Relaxed structures from a DFT study of SiHI2 adsorbed on Si-terminated PtSi(011) (axes b < a < c) precovered with 3.8 CH2CHCH2 per nm²

They can include metastable forms and reference structures, such as a clean host or a free molecule. Learned potentials proposed many of the starting structures, and made any amorphous part.

A slab (C18H31I2Pt48Si49), relaxed in rev-vdW-DF2 with the first 48 atoms held:
148
Lattice="13.2958 0 0 -5.9615 11.8844 0 0 0 25" pbc="T T F"
Si 6.135 1.099 6
Si 12.101 1.52 6
Si 1.321 4.07 6
Si 7.286 4.491 6
Si -3.494 7.041 6
Si 2.472 7.462 6
Si 4.988 10.012 6
Si -2.342 10.433 6
Pt 3.877 0.831 6.859
Pt 8.06 2.352 6.859
Pt -0.938 3.802 6.859
Pt 3.245 5.323 6.859
Pt 7.544 6.773 6.859
Pt -1.569 8.294 6.859
Pt 2.729 9.744 6.859
Pt 6.912 11.265 6.859
Pt 10.164 0.376 7.21
Pt 1.167 1.826 7.21
Pt 5.35 3.347 7.21
Pt 9.648 4.797 7.21
Pt 0.535 6.318 7.21
Pt 4.834 7.768 7.21
Pt -4.279 9.289 7.21
Pt 0.019 10.739 7.21
Si 7.906 0.108 8.069
Si 10.422 2.658 8.069
Si 3.091 3.079 8.069
Si 5.607 5.629 8.069
Si -1.723 6.051 8.069
Si 0.793 8.601 8.069
Si 6.758 9.022 8.069
Si -4.021 11.572 8.069
Si 4.608 0.151 9.099
Si 7.124 2.701 9.099
Si -0.206 3.122 9.099
Si 2.31 5.672 9.099
Si 8.275 6.093 9.099
Si -2.505 8.643 9.099
Si 3.461 9.065 9.099
Si 5.977 11.615 9.099
Pt 0.567 0.984 9.958
Pt 4.866 2.433 9.958
Pt 9.049 3.955 9.958
Pt 0.051 5.405 9.958
Pt 4.234 6.926 9.958
Pt 8.533 8.376 9.958
Pt -0.58 9.897 9.958
Pt 3.719 11.347 9.958
Pt 5.789 9.38 10.25
Pt 6.939 0.47 10.272
Pt 11.182 1.957 10.258
Pt 2.12 3.44 10.281
Pt 6.361 4.924 10.25
Pt -2.69 6.408 10.255
Pt 1.556 7.894 10.262
Pt -3.268 10.876 10.258
Si 2.846 1.298 11.085
Si 8.938 1.644 11.086
Si -1.955 4.261 11.079
Si 4.12 4.612 11.092
Si 6.53 7.226 11.084
Si -0.685 7.581 11.063
Si 1.703 10.208 11.081
Si 7.772 10.57 11.092
Si -0.434 1.177 12.3
Si 5.517 1.631 12.291
Si 8.038 4.165 12.293
Si 0.702 4.568 12.306
Si 3.204 7.102 12.3
Si 9.185 7.558 12.27
Si -1.573 10.1 12.289
Si 4.343 10.532 12.295
Pt 10.504 0.961 13.024
Pt 5.708 3.949 13.04
Pt 10.027 5.362 13.022
Pt 0.872 6.879 13.047
Pt 5.191 8.306 12.98
Pt -3.924 9.874 13.012
Pt 1.542 2.363 13.111
Pt -1.812 7.808 13.13
Pt 0.385 11.306 13.08
Pt 3.586 0.398 13.156
Pt 7.808 1.875 13.173
Pt -1.237 3.364 13.166
Pt 3.002 4.818 13.187
Pt 7.251 6.356 13.199
Pt 2.401 9.295 13.156
Pt 6.633 10.77 13.21
Si 1.324 0.112 14.11
Si 3.835 2.691 14.128
Si 9.777 3.127 14.085
Si -1.026 5.676 14.12
Si 4.961 6.095 14.112
Si 7.494 8.652 14.085
Si 0.136 9.041 14.114
Si 2.642 11.611 14.107
C 6.841 10.651 15.537
H 5.801 10.839 15.818
C -5.496 11.793 15.806
H 2.572 6.929 15.948
C 7.331 9.253 15.881
H -0.075 0.849 16.006
C 4.29 2.406 15.976
C -0.975 5.469 16.012
C 4.676 6.278 15.991
C -0.143 9.037 16.002
C 3.01 11.466 15.964
H 4.55 1.342 16.105
H 5.208 3.001 16.139
H -2.3 8.579 16.106
H 9.799 0.293 16.151
H 0.75 4.116 16.21
H -1.756 4.705 16.177
H 3.426 10.463 16.165
Si 9.064 3.364 16.335
H 4.499 5.245 16.343
H 0.191 8.021 16.285
H 6.921 0.325 16.434
H 5.629 6.603 16.441
C 3.546 7.162 16.393
H 6.562 8.667 16.406
H -1.35 6.398 16.474
H 8.269 9.234 16.456
C -1.538 9.285 16.462
H 0.56 9.753 16.455
C 0.289 5.01 16.646
H -4.796 11.6 16.634
H 7.812 2.618 16.66
H 2.899 3.878 16.83
C 3.191 2.824 16.889
C 1.859 11.771 16.887
I 8.562 5.718 16.986
C 3.636 8.174 17.264
C -1.914 10.297 17.252
H 2.756 8.756 17.546
H -2.953 10.414 17.564
H -1.194 11.026 17.631
C 2.532 2.024 17.733
C 0.847 5.598 17.71
H 2.791 0.968 17.831
H 4.579 8.435 17.752
I 10.777 2.467 17.921
H 1.765 5.223 18.165
H 0.401 6.482 18.174
C 1.884 11.568 18.207
H 1.72 2.401 18.358
H 2.759 11.148 18.709
H 1.032 11.828 18.839

A slab (C18H31I2Pt48Si49), relaxed in rev-vdW-DF2 with the first 48 atoms held:
148
Lattice="13.2958 0 0 -5.9615 11.8844 0 0 0 25" pbc="T T F"
Si 6.135 1.099 6
Si 12.101 1.52 6
Si 1.321 4.07 6
Si 7.286 4.491 6
Si -3.494 7.041 6
Si 2.472 7.462 6
Si 4.988 10.012 6
Si -2.342 10.433 6
Pt 3.877 0.831 6.859
Pt 8.06 2.352 6.859
Pt -0.938 3.802 6.859
Pt 3.245 5.323 6.859
Pt 7.544 6.773 6.859
Pt -1.569 8.294 6.859
Pt 2.729 9.744 6.859
Pt 6.912 11.265 6.859
Pt 10.164 0.376 7.21
Pt 1.167 1.826 7.21
Pt 5.35 3.347 7.21
Pt 9.648 4.797 7.21
Pt 0.535 6.318 7.21
Pt 4.834 7.768 7.21
Pt -4.279 9.289 7.21
Pt 0.019 10.739 7.21
Si 7.906 0.108 8.069
Si 10.422 2.658 8.069
Si 3.091 3.079 8.069
Si 5.607 5.629 8.069
Si -1.723 6.051 8.069
Si 0.793 8.601 8.069
Si 6.758 9.022 8.069
Si -4.021 11.572 8.069
Si 4.608 0.151 9.099
Si 7.124 2.701 9.099
Si -0.206 3.122 9.099
Si 2.31 5.672 9.099
Si 8.275 6.093 9.099
Si -2.505 8.643 9.099
Si 3.461 9.065 9.099
Si 5.977 11.615 9.099
Pt 0.567 0.984 9.958
Pt 4.866 2.433 9.958
Pt 9.049 3.955 9.958
Pt 0.051 5.405 9.958
Pt 4.234 6.926 9.958
Pt 8.533 8.376 9.958
Pt -0.58 9.897 9.958
Pt 3.719 11.347 9.958
Pt 6.933 0.463 10.25
Pt 1.552 7.895 10.247
Pt 11.18 1.964 10.252
Pt 2.128 3.437 10.269
Pt 6.363 4.926 10.276
Pt -2.697 6.413 10.269
Pt 5.791 9.379 10.255
Pt -3.259 10.876 10.268
Si 2.858 1.296 11.117
Si 8.921 1.655 11.072
Si -1.968 4.272 11.074
Si 4.122 4.61 11.096
Si 6.519 7.233 11.082
Si -0.696 7.588 11.072
Si 1.714 10.197 11.088
Si 7.794 10.552 11.067
Si -0.407 1.18 12.288
Si 5.487 1.626 12.31
Si 8.032 4.142 12.303
Si 0.702 4.603 12.285
Si 3.223 7.133 12.303
Si 9.162 7.553 12.297
Si -1.62 10.101 12.3
Si 4.38 10.514 12.267
Pt 10.539 0.951 12.987
Pt 0.873 6.927 13.018
Pt 5.216 8.325 13.022
Pt 0.37 11.281 12.993
Pt 1.538 2.4 13.068
Pt -1.228 3.368 13.144
Pt 5.69 3.931 13.084
Pt 10.011 5.34 13.078
Pt -3.94 9.868 13.051
Pt 6.678 10.767 13.143
Pt 3.559 0.404 13.226
Pt 7.798 1.839 13.185
Pt 2.993 4.851 13.176
Pt 7.228 6.327 13.166
Pt -1.833 7.802 13.151
Pt 2.427 9.322 13.2
Si 1.279 0.13 14.133
Si 9.813 3.081 14.076
Si -1.015 5.676 14.097
Si 4.944 6.1 14.126
Si 7.459 8.627 14.123
Si 0.116 9.066 14.1
Si 2.705 11.607 14.06
Si 3.797 2.729 14.171
C 8.053 1.698 15.496
H 12.006 0.839 15.786
H 7.007 1.867 15.755
C 8.983 2.856 15.777
C 8.557 0.313 15.856
H 0.517 5.145 15.876
C -0.533 5.483 15.929
H 9.298 6.815 15.904
C 0.857 0.369 15.981
H 8.418 3.781 15.982
C 4.607 6.399 15.987
C 7.862 8.497 15.989
C -0.122 9.206 15.997
H 8.59 9.315 16.138
H 1.196 1.4 16.186
H 2.469 6.847 16.227
H -2.108 8.251 16.186
C 3.465 7.303 16.277
H 0.354 10.141 16.332
H 9.517 0.313 16.391
C 12.72 0.251 16.378
H -1.286 3.48 16.444
H 4.455 5.406 16.44
H -0.539 6.487 16.38
H 5.556 6.798 16.378
H 0.498 8.373 16.381
H 1.853 11.626 16.434
C 8.436 7.202 16.463
C 3.575 8.611 16.547
C -1.511 9.103 16.535
Si 3.91 2.41 16.553
H 9.686 2.67 16.604
H 6.953 8.767 16.553
H 4.547 9.113 16.576
H -4.461 11.579 16.573
C -1.344 4.536 16.74
H 2.699 9.226 16.756
H 3.732 0.964 16.881
C -2.053 9.954 17.412
C 6.31 11.404 17.405
C 7.976 6.504 17.507
I 2.048 3.576 17.737
H 5.253 11.38 17.674
C -2.094 4.887 17.79
H 8.447 5.569 17.812
H -3.063 9.804 17.799
H -1.497 10.815 17.793
I 5.88 3.099 17.93
H 6.988 10.813 18.026
H -2.165 5.927 18.119
H 7.12 6.843 18.097
H 10.644 4.147 18.366

A slab (C18H31I2Pt48Si49), relaxed in rev-vdW-DF2 with the first 48 atoms held:
148
Lattice="13.2958 0 0 -5.9615 11.8844 0 0 0 25" pbc="T T F"
Si 6.135 1.099 6
Si 12.101 1.52 6
Si 1.321 4.07 6
Si 7.286 4.491 6
Si -3.494 7.041 6
Si 2.472 7.462 6
Si 4.988 10.012 6
Si -2.342 10.433 6
Pt 3.877 0.831 6.859
Pt 8.06 2.352 6.859
Pt -0.938 3.802 6.859
Pt 3.245 5.323 6.859
Pt 7.544 6.773 6.859
Pt -1.569 8.294 6.859
Pt 2.729 9.744 6.859
Pt 6.912 11.265 6.859
Pt 10.164 0.376 7.21
Pt 1.167 1.826 7.21
Pt 5.35 3.347 7.21
Pt 9.648 4.797 7.21
Pt 0.535 6.318 7.21
Pt 4.834 7.768 7.21
Pt -4.279 9.289 7.21
Pt 0.019 10.739 7.21
Si 7.906 0.108 8.069
Si 10.422 2.658 8.069
Si 3.091 3.079 8.069
Si 5.607 5.629 8.069
Si -1.723 6.051 8.069
Si 0.793 8.601 8.069
Si 6.758 9.022 8.069
Si -4.021 11.572 8.069
Si 4.608 0.151 9.099
Si 7.124 2.701 9.099
Si -0.206 3.122 9.099
Si 2.31 5.672 9.099
Si 8.275 6.093 9.099
Si -2.505 8.643 9.099
Si 3.461 9.065 9.099
Si 5.977 11.615 9.099
Pt 0.567 0.984 9.958
Pt 4.866 2.433 9.958
Pt 9.049 3.955 9.958
Pt 0.051 5.405 9.958
Pt 4.234 6.926 9.958
Pt 8.533 8.376 9.958
Pt -0.58 9.897 9.958
Pt 3.719 11.347 9.958
Pt 6.94 0.471 10.276
Pt 11.179 1.956 10.261
Pt 2.118 3.44 10.274
Pt 6.364 4.926 10.253
Pt -2.689 6.407 10.256
Pt 1.559 7.898 10.261
Pt 5.79 9.378 10.258
Pt -3.267 10.879 10.255
Si 2.844 1.301 11.082
Si 8.938 1.642 11.097
Si -1.958 4.26 11.081
Si 4.123 4.611 11.082
Si 6.529 7.226 11.092
Si -0.684 7.582 11.056
Si 1.705 10.211 11.085
Si 7.772 10.57 11.095
Si -0.435 1.177 12.303
Si 5.529 1.636 12.287
Si 8.043 4.17 12.297
Si 0.702 4.565 12.301
Si 3.209 7.108 12.299
Si 9.185 7.557 12.269
Si -1.565 10.096 12.284
Si 4.34 10.533 12.302
Pt 10.502 0.958 13.037
Pt 5.712 3.957 13.042
Pt 10.035 5.365 13.029
Pt 0.876 6.886 13.03
Pt 5.189 8.308 13.003
Pt -3.917 9.878 13
Pt 3.598 0.397 13.145
Pt 1.551 2.357 13.105
Pt -1.808 7.802 13.123
Pt 0.384 11.307 13.092
Pt 7.815 1.876 13.194
Pt -1.236 3.359 13.168
Pt 3.004 4.813 13.163
Pt 7.252 6.363 13.211
Pt 2.394 9.297 13.165
Pt 6.636 10.77 13.217
Si 1.333 0.112 14.101
Si 3.845 2.686 14.128
Si 9.777 3.137 14.093
Si -1.002 5.666 14.113
Si 4.959 6.093 14.12
Si 7.508 8.658 14.086
Si 0.123 9.041 14.12
Si 2.635 11.601 14.133
C 6.887 10.649 15.553
H 5.545 2.104 15.703
H 5.846 10.811 15.848
C -5.466 11.806 15.808
C 4.491 2.373 15.912
C 7.412 9.262 15.879
H -0.059 0.857 15.993
C -0.73 5.453 15.995
C 4.526 6.17 15.989
H 3.203 7.939 15.975
H -2.292 8.293 15.958
C -0.201 9.034 15.997
C 3.069 11.419 15.991
H 9.905 0.203 16.11
H 3.739 5.403 16.099
H 3.854 0.294 16.231
H 3.42 10.393 16.184
Si 9.044 3.535 16.315
H -1.319 4.575 16.301
H 1.325 6.185 16.346
H 0.323 8.112 16.318
C 0.69 5.293 16.409
H 6.68 8.669 16.444
H 8.382 9.267 16.398
H 0.341 9.877 16.449
H 4.504 3.329 16.46
H 5.415 5.823 16.544
H -1.192 6.34 16.464
C 4.033 7.473 16.523
C -1.621 8.999 16.464
H 7.708 2.956 16.639
H -4.756 11.636 16.634
H 7.45 0.888 16.731
C 3.838 1.289 16.695
C 1.232 4.142 16.82
H 0.648 3.221 16.886
I 8.739 5.941 16.904
C 1.999 11.828 16.949
H 2.279 4.082 17.115
C -2.104 9.748 17.46
C 4.529 8.077 17.609
H -3.141 9.658 17.789
C 3.281 1.434 17.901
I 10.618 2.532 17.975
H 4.132 9.025 17.975
H -1.476 10.466 17.993
C 1.637 11.153 18.044
H 5.349 7.633 18.181
H 2.1 10.202 18.318
H 2.84 0.587 18.43
H 3.252 2.399 18.413
H 0.86 11.534 18.709

A slab (C18H31I2Pt48Si49), relaxed in rev-vdW-DF2 with the first 48 atoms held:
148
Lattice="13.2958 0 0 -5.9615 11.8844 0 0 0 25" pbc="T T F"
Si 6.135 1.099 6
Si 12.101 1.52 6
Si 1.321 4.07 6
Si 7.286 4.491 6
Si -3.494 7.041 6
Si 2.472 7.462 6
Si 4.988 10.012 6
Si -2.342 10.433 6
Pt 3.877 0.831 6.859
Pt 8.06 2.352 6.859
Pt -0.938 3.802 6.859
Pt 3.245 5.323 6.859
Pt 7.544 6.773 6.859
Pt -1.569 8.294 6.859
Pt 2.729 9.744 6.859
Pt 6.912 11.265 6.859
Pt 10.164 0.376 7.21
Pt 1.167 1.826 7.21
Pt 5.35 3.347 7.21
Pt 9.648 4.797 7.21
Pt 0.535 6.318 7.21
Pt 4.834 7.768 7.21
Pt -4.279 9.289 7.21
Pt 0.019 10.739 7.21
Si 7.906 0.108 8.069
Si 10.422 2.658 8.069
Si 3.091 3.079 8.069
Si 5.607 5.629 8.069
Si -1.723 6.051 8.069
Si 0.793 8.601 8.069
Si 6.758 9.022 8.069
Si -4.021 11.572 8.069
Si 4.608 0.151 9.099
Si 7.124 2.701 9.099
Si -0.206 3.122 9.099
Si 2.31 5.672 9.099
Si 8.275 6.093 9.099
Si -2.505 8.643 9.099
Si 3.461 9.065 9.099
Si 5.977 11.615 9.099
Pt 0.567 0.984 9.958
Pt 4.866 2.433 9.958
Pt 9.049 3.955 9.958
Pt 0.051 5.405 9.958
Pt 4.234 6.926 9.958
Pt 8.533 8.376 9.958
Pt -0.58 9.897 9.958
Pt 3.719 11.347 9.958
Pt -3.26 10.869 10.248
Pt 6.938 0.471 10.257
Pt 11.18 1.958 10.27
Pt 2.121 3.434 10.258
Pt 6.364 4.936 10.254
Pt -2.689 6.409 10.28
Pt 1.552 7.897 10.258
Pt 5.786 9.38 10.271
Si 2.867 1.283 11.096
Si 8.94 1.64 11.086
Si -1.963 4.265 11.094
Si 4.107 4.626 11.087
Si 6.514 7.24 11.088
Si -0.69 7.585 11.084
Si 1.706 10.207 11.068
Si 7.788 10.558 11.067
Si -0.469 1.179 12.291
Si 5.536 1.62 12.276
Si 8.063 4.161 12.29
Si 0.671 4.583 12.301
Si 3.229 7.109 12.297
Si 9.186 7.575 12.289
Si -1.58 10.116 12.295
Si 4.357 10.522 12.291
Pt 1.524 2.355 13.001
Pt 5.717 3.945 12.999
Pt 0.87 6.902 13.034
Pt -3.92 9.904 13.015
Pt 0.413 11.303 13.023
Pt 10.503 0.945 13.066
Pt 10.014 5.377 13.103
Pt 5.206 8.31 13.093
Pt 2.418 9.289 13.138
Pt 6.656 10.768 13.141
Pt 3.597 0.422 13.214
Pt 7.824 1.862 13.171
Pt -1.267 3.367 13.187
Pt 2.965 4.812 13.203
Pt 7.256 6.358 13.17
Pt -1.818 7.824 13.163
Si 1.289 0.141 14.103
Si 3.856 2.715 14.087
Si 9.757 3.128 14.132
Si -1.01 5.692 14.135
Si 4.979 6.062 14.094
Si 7.506 8.67 14.11
Si 0.136 9.07 14.096
Si 2.656 11.575 14.124
C 3.19 4.689 15.526
H 2.139 4.787 15.821
C 4.06 5.905 15.769
H 4.398 9.584 15.819
C 3.792 3.336 15.874
H 3.445 6.817 15.852
C 8.014 8.463 15.945
C 0.871 0.194 15.974
H -0.324 2.039 16.01
C -0.737 5.492 16.026
H 8.526 7.485 15.982
C -0.188 9.354 15.961
C 3.059 11.327 15.983
H 7.357 11.378 16.085
H 9.806 0.195 16.184
H -0.586 4.41 16.193
H -4.526 9.23 16.174
H -2.32 9.832 16.171
Si 8.82 3.017 16.321
H 0.19 6.01 16.326
C -1.319 10.27 16.259
H 7.797 1.933 16.396
H 4.78 3.397 16.352
H 10.399 5.615 16.436
H -0.363 8.356 16.391
H 0.765 9.739 16.352
C 3.559 9.985 16.399
C 0.495 1.524 16.527
H 3.107 2.732 16.484
H -4.235 11.645 16.522
H 5.744 0.17 16.637
C -1.196 11.569 16.568
H 2.177 11.623 16.577
H 4.711 5.812 16.654
H 6.027 7.858 16.696
H 3.896 0.312 16.765
C -1.924 5.981 16.787
C 6.874 8.525 16.902
I 7.56 4.975 17.186
C 3.089 9.286 17.439
C 1.052 2.093 17.602
H 3.519 8.323 17.72
C -1.908 6.819 17.828
H 0.71 3.06 17.976
C 6.807 9.341 17.959
I 10.496 2.427 18.066
H 2.27 9.658 18.061
H 1.853 1.602 18.161
H -0.975 7.216 18.238
H 7.625 10.022 18.207
H -2.834 7.117 18.323
H 5.933 9.359 18.611
